Relaxed structures from a DFT study of interstitial H near the interface of amorphous HfO2 on amorphous InGaZn4O7

They can include metastable forms and reference structures, such as a clean host or a free molecule. Learned potentials proposed many of the starting structures, and made any amorphous part.

A periodic cell (Ga11HHf40In11O157Zn44, charge +1), relaxed in r2SCAN:
264
Lattice="11 0 0 0 11 0 0 0 26.5684" pbc="T T T"
O 4.382 8.604 0.146
H 9.994 1.872 0.457
O 10.944 7.126 0.56
O 2.926 6.486 0.661
In 1.496 2.54 0.79
O 6.759 8.976 0.912
O 9.668 9.488 0.861
Zn 0.173 10.66 0.856
Zn 7.323 7.108 1.105
O 6.132 5.568 1.303
O 10.381 1.738 1.379
Zn 5.83 1.784 1.42
Zn 2.839 8.376 1.435
O 1.289 4.473 1.484
O 5.092 10.972 1.529
O 1.803 9.948 1.567
In 7.963 10.516 1.614
Zn 4.391 6.035 1.966
Zn 3.267 0.053 2.201
Zn 10.151 7.922 2.179
O 7.643 1.428 2.414
O 2.418 1.829 2.519
O 5.273 3.274 2.513
Zn 5.515 9.143 2.489
O 8.789 4.17 2.642
Ga 9.143 2.412 2.696
Zn 6.803 4.403 2.72
O 8.4 7.265 2.778
O 4.21 7.827 2.876
Zn 1.469 5.211 3.217
O 3.439 5.454 3.622
O 7.022 9.938 3.575
O 0.093 6.506 3.655
In 3.707 3.245 3.771
Zn 1.007 1.912 3.862
O 10.246 9.157 3.888
O 3.954 10.644 4.04
In 9.002 5.721 4.115
O 10.078 1.852 4.245
Zn 5.787 0.258 4.354
Zn 8.191 8.681 4.441
O 1.742 3.591 4.493
O 7.043 4.899 4.623
Ga 3.619 7.08 4.602
O 2.179 8.369 4.592
Zn 10.166 10.92 4.679
Ga 0.393 7.955 4.767
O 5.023 2.087 5.02
O 1.245 0.297 5.138
Ga 2.729 10.04 5.198
Zn 6.368 3.37 5.504
O 8.258 7.202 5.67
O 5.043 7.405 5.715
O 10.028 4.96 5.839
Zn 1.023 4.743 5.949
Zn 9.564 3.083 6.116
Zn 6.505 6.158 6.113
O 8.927 10.433 6.075
O 2.361 6.119 6.294
O 6.018 10.86 6.356
O 7.81 2.406 6.644
O 0.069 7.945 6.57
Ga 1.176 1.339 6.7
Zn 4.676 1.304 6.753
Zn 5.369 9.005 6.753
Ga 7.698 0.506 6.92
O 0.426 2.988 6.897
O 5.335 4.514 6.882
O 3.308 9.512 6.9
In 9.448 6.595 7.33
O 2.859 1.147 7.415
Zn 10.194 9.58 7.371
Zn 3.698 5.317 7.487
Zn 1.979 7.671 7.568
O 0.081 0.309 7.745
O 7.61 5.543 7.967
O 6.351 8.362 8.351
O 5.247 2.026 8.482
In 6.544 3.694 8.45
Ga 2.676 10.465 8.486
O 7.709 0.289 8.734
Zn 0.639 3.887 8.717
O 10.673 5.567 8.713
O 9.398 8.403 8.747
O 1.456 9.102 8.834
O 2.599 4.153 8.876
O 3.497 6.91 8.853
Zn 3.327 2.371 9.209
Ga 0.242 0.932 9.481
Zn 4.639 8.369 9.463
Zn 5.753 0.566 9.627
In 6.74 6.485 9.618
O 4.208 10.265 9.601
O 2.049 0.785 9.841
O 10.68 2.61 9.819
In 7.713 9.365 9.803
O 5.349 4.907 10.028
In 10.949 8.95 10.321
Zn 8.28 1.371 10.422
O 7.371 3.134 10.404
O 10.096 10.885 10.399
In 3.285 5.521 10.451
Ga 10.289 5.921 10.456
O 8.438 6.131 10.871
O 6.056 8.017 10.866
O 4.091 2.108 11.027
O 0.56 7.108 11.048
O 6.916 0.001 11.09
Zn 5.583 3.364 11.377
O 8.946 8.871 11.501
In 3.332 10.993 11.534
Zn 8.418 4.283 11.638
O 10.419 4.565 11.72
Zn 10.771 2.645 11.786
O 1.584 9.799 11.915
O 2.29 4.596 12.071
O 3.717 6.899 12.092
Zn 2.072 7.962 12.167
O 9.084 1.613 12.291
Zn 9.409 10.636 12.257
Zn 2.752 2.672 12.395
Zn 8.304 7.393 12.549
Ga 5.167 7.959 12.59
O 4.717 9.754 12.588
Zn 6.386 10.789 12.942
O 1.023 1.83 12.971
Zn 0.563 5.458 13.068
O 5.142 4.023 13.166
O 3.709 0.958 13.449
O 6.554 7.028 13.415
O 8.18 4.114 13.559
Zn 3.482 5.133 13.609
Zn 1.047 10.877 13.691
O 6.54 1.624 13.776
O 1.392 7.125 13.767
Ga 8.271 2.282 13.863
O 9.557 6.668 13.873
O 10.214 9.979 13.879
Zn 6.482 5.091 13.979
Zn 10.749 8.129 14.325
O 7.171 9.589 14.276
O 2.955 3.221 14.396
O 10.935 4.274 14.63
Zn 4.081 10.274 14.597
Hf 4.806 2.246 14.676
O 4.524 8.21 14.707
O 2.187 9.736 14.876
Hf 1.142 2.702 14.988
O 9.32 1.529 15.175
Hf 9.285 5.265 15.338
O 3.11 5.766 15.434
Hf 2.581 7.724 15.409
Hf 8.747 10.327 15.371
Hf 6.513 7.846 15.523
O 0.983 0.866 15.608
O 7.268 5.897 15.611
O 4.763 0.689 16.009
O 5.11 3.773 16.034
O 0.647 7.946 16.15
O 8.472 8.346 16.112
O 8.205 3.762 16.224
O 7.535 0.467 16.536
O 10.249 10.003 16.631
O 1.839 3.323 16.817
Hf 1.312 10.277 16.866
O 5.375 6.56 17.012
O 5.873 9.098 17.003
Hf 3.395 4.644 17.114
O 9.818 6.023 17.124
Hf 8.742 2.067 17.207
O 2.906 8.769 17.181
Hf 6.604 4.712 17.368
Hf 10.1 8.028 17.46
Hf 5.844 0.063 17.654
O 1.942 0.693 18.091
O 10.249 3.513 18.072
Hf 4.47 7.918 18.186
O 10.151 1.028 18.298
O 7.245 2.846 18.314
O 2.976 6.221 18.331
Hf 0.909 2.304 18.515
O 4.89 4.259 18.499
O 0.343 9.367 18.646
O 7.684 5.805 18.742
O 8.758 8.649 18.926
O 7.489 0.254 19
O 4.73 9.871 18.967
O 5.104 1.482 19.211
O 2.309 3.787 19.245
Hf 9.563 5.102 19.188
O 0.276 6.807 19.331
Hf 9.358 10.594 19.559
O 5.63 7.407 19.831
Hf 4.192 3.225 20.089
Hf 1.842 5.658 20.093
Hf 7.195 1.963 20.278
Hf 7.656 7.671 20.293
O 8.623 3.62 20.387
Hf 1.065 8.755 20.383
O 0.6 1.988 20.52
O 2.742 7.555 20.637
O 2.392 10.296 20.555
Hf 4.356 10.954 20.557
O 8.963 1.102 20.846
O 10.916 4.65 20.768
O 8.964 6.382 20.947
O 5.907 3.377 21.123
O 10.868 10.328 21.053
O 3.32 1.657 21.155
O 3.593 5.002 21.198
O 8.346 9.503 21.3
O 6.163 0.504 21.435
Hf 9.975 2.722 21.578
Hf 4.691 7.354 21.667
Hf 1.571 0.71 21.802
O 4.708 9.426 21.898
O 10.938 7.949 22.07
O 6.705 7.968 22.163
O 1.403 5.909 22.32
Hf 10.213 5.867 22.464
O 5.767 5.858 22.643
O 7.912 2.518 22.727
Hf 6.605 10.023 22.708
Hf 9.889 9.843 22.85
O 1.753 3.253 22.942
O 10.84 1.134 22.973
Hf 6.565 4.042 22.971
O 1.611 9.684 22.97
Hf 2.98 4.677 23.147
O 10.305 3.894 23.243
O 3.569 7.238 23.36
O 8.292 5.464 23.454
Hf 1.534 7.672 23.454
O 4.644 3.467 23.621
O 8.295 10.864 23.587
O 2.405 0.975 23.722
O 8.834 8.246 23.785
Hf 7.099 7.053 24.087
O 5.76 0.596 24.242
Hf 0.563 2.48 24.451
O 10.963 6.698 24.499
O 6.051 8.876 24.511
Hf 7.775 1.488 24.673
Hf 4.088 1.857 24.814
O 10.787 9.662 24.758
Zn 9.143 4.131 24.925
O 2.456 5.664 24.871
Hf 1.87 10.413 24.922
O 7.194 3.558 24.995
O 5.588 6.096 25.246
O 9.561 2.052 25.288
O 2.164 8.408 25.261
O 2.412 2.901 25.536
Hf 3.908 7.15 25.473
Hf 9.83 8.076 25.635
O 3.672 10.994 25.723
O 0.008 4.085 25.756
O 8.172 6.98 25.915
O 0.894 0.856 26.023
Hf 5.558 10.164 26.066
Zn 5.894 4.389 26.264
O 7.266 0.409 26.362
O 5.083 2.595 26.364
Hf 1.084 5.656 26.405

A periodic cell (Ga11HHf40In11O157Zn44, charge -1), relaxed in r2SCAN:
264
Lattice="11 0 0 0 11 0 0 0 26.5684" pbc="T T T"
O 4.454 8.63 0.111
O 3 6.491 0.63
O 10.967 7.098 0.572
In 1.48 2.558 0.843
O 9.748 9.455 0.762
O 6.835 9.046 0.93
Zn 7.344 7.157 1.105
Zn 0.082 10.854 1.058
O 6.189 5.588 1.286
O 1.861 10.003 1.313
Zn 2.873 8.398 1.362
O 5.15 0.026 1.505
Zn 5.822 1.874 1.464
O 1.381 4.523 1.475
In 8.044 10.603 1.661
O 10.837 1.729 1.941
Zn 4.41 5.937 1.953
Zn 3.294 0.071 2.123
Zn 10.171 7.978 2.185
O 7.642 1.621 2.277
O 2.58 1.851 2.495
O 5.237 3.4 2.515
Zn 5.544 9.186 2.457
O 8.859 4.185 2.632
Ga 9.234 2.406 2.726
Zn 6.887 4.363 2.674
O 8.42 7.263 2.775
O 4.258 7.822 2.78
H 9.511 10.938 2.801
Zn 1.474 5.16 3.249
O 6.983 9.946 3.614
Zn 0.899 1.853 3.705
O 3.433 5.471 3.655
O 0.107 6.403 3.73
In 3.672 3.215 3.772
O 10.283 8.998 3.978
O 3.938 10.553 3.973
In 9.021 5.7 4.117
Zn 5.73 0.217 4.385
Zn 8.178 8.629 4.379
O 9.92 1.956 4.464
O 1.686 3.514 4.476
Ga 3.705 7.154 4.47
Zn 9.925 10.913 4.456
O 7.046 4.878 4.608
O 2.2 8.316 4.603
Ga 0.429 7.841 4.838
O 5.002 2.055 5.011
O 1.232 0.298 5.056
Ga 2.684 10.041 5.155
Zn 6.328 3.366 5.469
O 8.223 7.191 5.677
O 5.03 7.406 5.698
Zn 0.945 4.64 5.947
O 9.96 4.942 5.899
Zn 9.5 3.043 6.074
Zn 6.492 6.144 6.082
O 8.914 10.495 6.07
O 5.982 10.859 6.389
O 2.2 5.999 6.46
Ga 1.132 1.313 6.613
O 0.055 7.908 6.633
O 7.71 2.435 6.739
Zn 4.625 1.293 6.757
Zn 5.323 9.004 6.753
Ga 7.66 0.519 6.922
O 0.366 2.931 6.948
O 5.32 4.511 6.878
O 3.307 9.582 6.863
In 9.421 6.559 7.333
Zn 10.134 9.567 7.291
O 2.809 1.182 7.406
Zn 3.658 5.253 7.471
O 0.195 0.186 7.745
Zn 1.869 7.522 7.681
O 7.597 5.521 7.993
O 6.319 8.346 8.348
In 6.562 3.647 8.412
Ga 2.631 10.452 8.447
O 5.214 2.014 8.492
O 7.7 0.269 8.737
Zn 0.619 3.875 8.708
O 10.67 5.572 8.746
O 9.374 8.41 8.737
O 2.575 4.118 8.928
O 3.516 6.862 8.878
O 1.533 9.01 8.915
Zn 3.297 2.334 9.202
Ga 0.241 0.913 9.445
Zn 4.602 8.362 9.451
Zn 5.741 0.539 9.601
In 6.702 6.457 9.616
O 4.19 10.258 9.58
O 2.038 0.754 9.847
O 10.654 2.578 9.813
In 7.685 9.342 9.792
O 5.347 4.867 10.048
In 10.925 8.93 10.281
Zn 8.277 1.343 10.419
O 7.369 3.103 10.403
O 10.103 10.872 10.395
In 3.298 5.48 10.461
Ga 10.261 5.906 10.479
O 8.409 6.112 10.888
O 6.032 7.994 10.862
O 4.071 2.088 11.04
O 0.502 7.112 11.1
O 6.894 10.987 11.085
Zn 5.579 3.327 11.366
O 8.919 8.862 11.495
In 3.331 10.973 11.52
Zn 8.4 4.255 11.636
O 10.404 4.538 11.729
Zn 10.761 2.615 11.771
O 1.59 9.792 11.942
O 2.275 4.587 12.088
O 3.705 6.874 12.116
Zn 2.055 7.948 12.169
Zn 9.413 10.612 12.249
O 9.078 1.586 12.3
Zn 2.742 2.659 12.393
Zn 8.297 7.381 12.549
Ga 5.16 7.94 12.584
O 4.713 9.733 12.588
Zn 6.383 10.774 12.938
O 1.016 1.82 12.967
Zn 0.565 5.445 13.064
O 5.144 4.004 13.164
O 6.545 7.018 13.424
O 3.717 0.934 13.459
O 8.177 4.097 13.564
Zn 3.485 5.124 13.607
Zn 1.057 10.853 13.684
O 6.544 1.609 13.783
O 1.396 7.112 13.786
Ga 8.276 2.266 13.874
O 9.552 6.66 13.878
O 10.214 9.963 13.879
Zn 6.479 5.077 13.985
Zn 10.753 8.114 14.332
O 7.174 9.585 14.279
O 2.953 3.203 14.39
O 10.937 4.267 14.631
Zn 4.083 10.261 14.6
Hf 4.807 2.234 14.674
O 4.526 8.207 14.727
O 2.194 9.716 14.886
Hf 1.137 2.687 14.98
O 9.334 1.527 15.187
Hf 9.286 5.252 15.339
O 3.124 5.751 15.433
Hf 2.59 7.708 15.43
Hf 8.753 10.32 15.373
Hf 6.515 7.841 15.534
O 0.995 0.847 15.589
O 7.272 5.888 15.612
O 4.769 0.69 16.022
O 5.115 3.764 16.035
O 8.478 8.342 16.114
O 8.21 3.75 16.232
O 0.657 7.941 16.162
O 7.538 0.469 16.528
O 10.259 9.995 16.625
O 1.843 3.306 16.802
Hf 1.322 10.275 16.864
O 5.397 6.577 17.019
O 5.883 9.109 17.008
Hf 3.401 4.622 17.116
O 9.83 6.023 17.113
Hf 8.74 2.059 17.236
O 2.913 8.776 17.195
Hf 6.62 4.716 17.382
Hf 10.112 8.027 17.472
Hf 5.857 0.076 17.664
O 1.964 0.695 18.075
O 10.268 3.513 18.063
Hf 4.48 7.924 18.2
O 10.182 1.029 18.289
O 7.261 2.875 18.341
O 2.985 6.223 18.294
Hf 0.926 2.301 18.517
O 4.904 4.27 18.497
O 7.708 5.81 18.739
O 0.343 9.391 18.653
O 8.76 8.67 18.911
O 7.53 0.312 18.99
O 4.75 9.881 18.971
O 5.1 1.491 19.2
O 2.339 3.798 19.208
Hf 9.593 5.11 19.186
O 0.296 6.835 19.299
Hf 9.387 10.604 19.571
O 5.664 7.424 19.826
Hf 4.208 3.229 20.091
Hf 1.864 5.673 20.076
Hf 7.239 1.996 20.329
Hf 7.685 7.692 20.302
O 8.681 3.643 20.378
Hf 1.101 8.778 20.376
O 0.663 1.993 20.518
O 2.796 7.577 20.569
O 2.417 10.317 20.561
Hf 4.378 10.974 20.56
O 10.981 4.671 20.73
O 9.017 1.127 20.842
O 9.012 6.409 20.937
O 5.92 3.421 21.102
O 10.909 10.348 21.059
O 3.361 1.669 21.203
O 3.592 5.002 21.177
O 8.375 9.521 21.276
O 6.189 0.524 21.424
Hf 10.048 2.747 21.572
Hf 4.714 7.385 21.663
Hf 1.61 0.71 21.863
O 4.736 9.452 21.89
O 10.99 8.001 22.059
O 6.731 7.997 22.158
O 1.438 5.964 22.298
Hf 10.252 5.907 22.48
O 7.88 2.546 22.649
O 5.771 5.885 22.607
Hf 6.619 10.051 22.724
O 10.86 1.163 22.94
Hf 9.908 9.872 22.851
O 1.763 3.265 22.952
Hf 6.573 4.077 22.971
O 1.714 9.734 23.023
Hf 2.981 4.691 23.134
O 10.332 3.956 23.2
O 8.304 5.495 23.437
O 3.594 7.307 23.353
Hf 1.559 7.731 23.48
O 4.651 3.49 23.616
O 8.313 10.902 23.551
O 2.357 1.01 23.814
O 8.861 8.277 23.774
Hf 7.144 7.09 24.091
O 5.772 0.606 24.227
Hf 0.577 2.465 24.491
O 10.986 6.714 24.471
O 6.095 8.906 24.504
Hf 7.786 1.514 24.669
O 10.833 9.648 24.701
Hf 4.085 1.897 24.845
O 2.492 5.69 24.844
Zn 9.18 4.149 24.904
O 7.218 3.587 24.965
O 9.577 2.113 25.094
Hf 1.874 10.435 25.063
O 5.628 6.109 25.215
O 2.173 8.4 25.308
Hf 3.957 7.173 25.456
O 2.434 2.923 25.59
O 3.714 0.039 25.746
O 0.03 4.109 25.749
Hf 9.871 8.11 25.664
O 8.197 7.019 25.908
O 0.82 0.9 26.039
Hf 5.625 10.213 26.074
O 7.361 0.392 26.318
Zn 5.951 4.419 26.26
O 5.14 2.623 26.352
Hf 1.13 5.662 26.404

A periodic cell (Ga11HHf40In11O157Zn44, charge -1), relaxed in r2SCAN:
264
Lattice="11 0 0 0 11 0 0 0 26.5684" pbc="T T T"
O 4.356 8.65 0.081
O 10.948 7.095 0.548
O 2.956 6.455 0.625
In 1.664 2.497 0.827
O 9.726 9.474 0.869
O 6.698 8.942 0.951
Zn 7.298 7.088 1.124
Zn 0.141 10.809 1.068
H 7.321 2.747 1.199
Zn 5.832 1.988 1.337
O 6.169 5.517 1.332
O 1.327 4.453 1.437
Zn 2.836 8.35 1.428
O 1.891 9.989 1.412
O 5.279 0.109 1.481
In 7.941 10.467 1.584
O 0.052 1.607 1.995
Zn 4.418 5.951 1.988
Zn 3.404 0.049 2.09
Zn 10.16 7.92 2.179
O 2.744 1.844 2.481
Zn 7.059 4.182 2.521
Zn 5.476 9.103 2.571
O 9.056 4.077 2.688
Ga 9.546 2.361 2.832
O 5.393 3.254 2.754
O 8.425 7.196 2.765
O 4.174 7.756 2.832
O 8.521 0.853 2.948
Zn 1.44 5.148 3.2
O 3.406 5.422 3.618
O 6.945 9.832 3.631
Zn 1.11 1.733 3.737
O 0.121 6.52 3.65
In 3.725 3.226 3.835
O 10.197 9.169 3.893
O 4.073 10.448 3.918
In 9.078 5.66 4.12
Zn 9.626 0.028 4.417
Zn 5.799 0.207 4.424
O 1.726 3.521 4.445
Zn 8.16 8.563 4.372
O 7.142 4.822 4.542
O 10.211 1.956 4.611
Ga 3.586 7.034 4.595
O 2.183 8.357 4.589
Ga 0.38 8.008 4.748
O 1.485 0.326 5.096
O 5.028 1.996 5.09
Ga 2.819 10.018 5.145
Zn 6.38 3.327 5.378
O 8.263 7.149 5.666
O 5.059 7.371 5.659
Zn 1.079 4.68 5.926
O 10.088 4.972 5.89
Zn 6.524 6.094 5.988
Zn 9.626 3.068 6.134
O 8.874 10.459 6.101
O 2.404 6.098 6.278
O 6.011 10.829 6.43
Ga 1.193 1.339 6.608
O 0.089 7.954 6.562
O 7.792 2.438 6.727
Zn 5.399 8.951 6.724
Zn 4.677 1.272 6.822
O 5.383 4.514 6.83
O 3.353 9.503 6.88
Ga 7.679 0.529 6.961
O 0.526 3.001 6.974
In 9.483 6.579 7.319
Zn 10.185 9.603 7.278
O 2.859 1.156 7.463
Zn 3.753 5.311 7.475
Zn 2.009 7.672 7.524
O 0.15 0.281 7.71
O 7.675 5.508 7.993
O 6.374 8.339 8.343
In 6.631 3.652 8.367
O 5.265 2.042 8.523
Ga 2.685 10.472 8.462
Zn 0.677 3.904 8.734
O 10.717 5.591 8.738
O 9.417 8.429 8.718
O 7.716 0.293 8.772
O 3.538 6.904 8.834
O 1.527 9.069 8.849
O 2.641 4.166 8.895
Zn 3.323 2.362 9.204
Ga 0.257 0.938 9.433
Zn 4.652 8.38 9.434
In 6.748 6.466 9.584
O 4.22 10.27 9.599
Zn 5.758 0.571 9.656
O 10.692 2.609 9.816
In 7.723 9.357 9.788
O 2.048 0.772 9.866
O 5.368 4.904 10.024
In 10.959 8.953 10.259
Zn 8.289 1.36 10.439
O 7.387 3.123 10.398
In 3.322 5.525 10.442
O 10.126 10.893 10.391
Ga 10.291 5.927 10.466
O 6.065 8.003 10.848
O 8.44 6.132 10.875
O 4.087 2.105 11.04
O 0.535 7.134 11.072
O 6.921 10.991 11.114
Zn 5.588 3.365 11.337
O 8.95 8.875 11.487
In 3.329 10.988 11.528
Zn 8.423 4.273 11.617
O 10.424 4.557 11.72
Zn 10.773 2.628 11.771
O 1.589 9.8 11.933
O 2.295 4.605 12.065
O 3.716 6.903 12.093
Zn 2.061 7.959 12.16
O 9.094 1.596 12.307
Zn 9.437 10.62 12.251
Zn 2.745 2.674 12.382
Zn 8.304 7.396 12.526
Ga 5.178 7.959 12.555
O 4.721 9.747 12.587
O 1.024 1.821 12.967
Zn 6.391 10.784 12.958
Zn 0.581 5.442 13.058
O 5.142 4.015 13.153
O 6.555 7.043 13.409
O 3.715 0.942 13.462
O 8.173 4.102 13.541
Zn 3.482 5.12 13.611
Zn 1.049 10.861 13.684
O 6.54 1.62 13.796
O 1.395 7.112 13.766
Ga 8.272 2.27 13.87
Zn 6.474 5.101 13.947
O 9.545 6.665 13.859
O 10.21 9.966 13.898
Zn 10.746 8.109 14.329
O 7.172 9.598 14.305
O 2.945 3.211 14.378
O 10.93 4.258 14.614
Zn 4.081 10.267 14.597
Hf 4.8 2.245 14.676
O 4.527 8.216 14.724
O 2.184 9.726 14.874
Hf 1.133 2.684 14.98
O 9.318 1.525 15.191
Hf 9.26 5.241 15.293
O 3.103 5.756 15.436
Hf 2.59 7.716 15.401
Hf 8.761 10.305 15.408
Hf 6.519 7.853 15.529
O 0.976 0.85 15.607
O 7.243 5.891 15.589
O 4.763 0.696 16.021
O 5.082 3.772 16.041
O 0.653 7.926 16.144
O 8.475 8.332 16.122
O 8.168 3.748 16.201
O 7.543 0.449 16.568
O 10.261 9.971 16.677
O 1.836 3.303 16.801
Hf 1.317 10.253 16.866
O 5.373 6.574 17.012
O 5.881 9.104 17.029
Hf 3.367 4.648 17.134
O 9.78 5.995 17.062
Hf 8.726 2.076 17.218
O 2.917 8.773 17.162
Hf 6.589 4.719 17.356
Hf 10.139 7.97 17.494
Hf 5.832 0.074 17.674
O 10.238 3.499 18.036
O 1.929 0.675 18.096
Hf 4.468 7.931 18.184
O 10.132 1.015 18.303
O 7.231 2.865 18.32
O 2.957 6.246 18.337
Hf 0.89 2.287 18.507
O 4.877 4.289 18.496
O 7.679 5.833 18.723
O 0.44 9.279 18.654
O 8.778 8.648 18.924
O 7.449 0.275 19.037
O 4.694 9.895 18.979
O 5.082 1.503 19.214
O 2.289 3.813 19.199
Hf 9.569 5.105 19.157
O 0.167 6.682 19.19
Hf 9.31 10.606 19.582
O 5.597 7.403 19.833
Hf 4.166 3.255 20.086
Hf 1.777 5.666 20.085
Hf 7.185 2.004 20.322
Hf 7.641 7.651 20.262
O 8.633 3.631 20.363
O 0.591 2.002 20.499
Hf 1.102 8.871 20.451
Hf 4.361 0.001 20.579
O 10.914 4.655 20.746
O 2.686 7.553 20.67
O 2.397 10.376 20.651
O 8.951 1.13 20.851
O 8.935 6.373 20.948
O 10.834 10.377 21.045
O 5.88 3.442 21.094
O 3.33 1.714 21.176
O 3.494 4.949 21.231
O 8.308 9.508 21.271
O 6.146 0.546 21.474
Hf 9.98 2.759 21.57
Hf 4.667 7.36 21.688
Hf 1.567 0.82 21.89
O 4.742 9.432 21.858
O 10.941 7.954 22.022
O 6.71 7.932 22.143
O 1.357 5.886 22.326
Hf 10.161 5.905 22.494
Hf 6.656 9.979 22.649
O 7.833 2.56 22.665
O 5.692 5.879 22.669
O 1.599 3.083 22.855
Hf 9.93 9.881 22.887
O 10.795 1.133 22.991
Hf 6.477 4.063 22.978
O 1.47 9.713 23.012
Hf 2.802 4.538 23.142
O 10.235 3.951 23.213
O 3.567 7.402 23.382
O 8.226 5.488 23.482
Hf 1.524 7.675 23.452
O 8.279 10.906 23.521
O 4.539 3.46 23.575
O 2.469 0.895 23.759
O 8.835 8.281 23.777
Hf 7.089 7.101 24.124
O 5.7 0.696 24.338
Hf 0.396 2.498 24.541
O 10.924 6.745 24.455
O 6.105 8.959 24.474
Hf 7.722 1.486 24.648
Hf 4.034 1.877 24.842
O 2.406 5.706 24.787
O 10.721 9.739 24.804
Zn 9.026 4.178 24.926
O 7.056 3.536 24.957
Hf 1.817 10.429 25.026
O 9.469 2.138 25.179
O 5.589 6.158 25.274
O 2.078 8.407 25.286
O 2.271 3.002 25.438
Hf 3.877 7.163 25.467
O 10.871 4.185 25.717
Hf 9.842 8.119 25.668
O 3.63 0.066 25.839
O 8.169 7.036 25.927
O 0.816 0.919 26.028
Hf 5.549 10.211 26.081
O 7.366 0.307 26.293
Zn 5.866 4.412 26.285
O 4.779 2.778 26.437
Hf 1.073 5.627 26.39
